Relaxed structures: GaAs0.875Sb0.125/In0.25Ga0.75As on GaAs(001)

Each layer is strained to the substrate's lattice, and an alloy is one quasirandom cell.

A superlattice of the two layers (As45Ga41In7Sb3), relaxed in r2SCAN:
96
Lattice="7.9917 0 0 0 7.9917 0 0 0 34.8707" pbc="T T T"
Ga 0.051 3.996 0.703
Ga 3.939 3.995 0.748
Ga 4.02 0.003 0.793
Ga 7.957 0.003 0.79
As 1.995 0.001 2.181
As 1.987 3.997 2.187
As 5.988 0.001 2.251
Sb 6.001 4.001 2.262
Ga 2.003 1.994 3.612
Ga 1.994 5.999 3.623
Ga 5.986 1.911 3.739
Ga 5.995 6.088 3.752
As 0.027 1.98 5.059
As 3.967 1.982 5.1
As 0.027 6.011 5.101
As 3.967 6.01 5.103
Ga 0.02 0.024 6.492
Ga 3.975 0 6.529
Ga 0.006 3.971 6.472
Ga 3.991 3.995 6.509
As 1.976 0.019 7.911
As 6.015 0.018 7.905
As 1.979 3.975 7.915
As 6.015 3.975 7.908
Ga 1.912 6.01 9.268
Ga 6.09 5.994 9.29
Ga 1.99 1.978 9.35
Ga 6.002 1.993 9.372
As 0.019 1.98 10.79
As 3.977 1.956 10.772
As 0.024 6.014 10.784
Sb 3.984 6.013 10.777
Ga 3.887 3.89 12.206
Ga 0.089 3.996 12.167
Ga 0.011 0.004 12.257
Ga 3.991 0.08 12.337
As 1.983 0.018 13.737
As 6.014 0.024 13.711
As 1.994 3.977 13.698
Sb 5.983 3.981 13.663
Ga 2.022 5.981 15.132
Ga 6.002 1.935 15.202
Ga 1.994 2.011 15.166
Ga 5.975 6.067 15.162
As 7.986 5.923 16.515
As 4.005 1.98 16.605
As 7.99 2.062 16.564
As 4.009 6.015 16.605
Ga 4.037 3.995 18.011
Ga 7.944 4.003 18.014
Ga 4.019 0.004 18.054
In 7.973 7.975 18.075
As 1.994 4.002 19.339
As 5.989 3.992 19.526
As 2.104 7.989 19.491
As 5.899 0.007 19.622
In 2.008 2.043 21.023
Ga 5.974 2.019 21.024
In 2.014 5.951 21.032
Ga 5.972 5.977 20.991
As 7.897 2.003 22.536
As 4.108 5.978 22.536
As 7.877 5.989 22.505
As 4.084 2.014 22.561
Ga 4.047 4.009 23.944
Ga 7.936 4.011 23.938
Ga 4.046 7.978 23.938
Ga 7.94 7.977 23.933
As 2.006 4.081 25.268
As 1.998 7.905 25.287
As 5.994 0.003 25.419
As 5.98 3.996 25.4
In 2.021 2.009 26.82
Ga 5.981 2.016 26.814
Ga 2.021 5.979 26.796
Ga 5.984 5.98 26.805
As 7.982 5.906 28.176
As 7.884 2.091 28.278
As 4.022 5.99 28.26
As 4.114 1.998 28.356
Ga 4.048 4.016 29.732
Ga 7.93 4.025 29.726
Ga 4.077 7.969 29.724
In 7.914 7.965 29.731
As 1.991 4.004 31.033
As 2.099 0 31.075
As 5.989 4.022 31.262
As 5.899 7.973 31.358
In 2.011 2.001 32.663
Ga 5.971 2.022 32.723
In 2.016 5.999 32.672
Ga 5.968 5.974 32.763
As 4.06 2.001 34.238
As 7.919 1.981 34.2
As 7.927 6.015 34.212
As 4.053 5.994 34.254
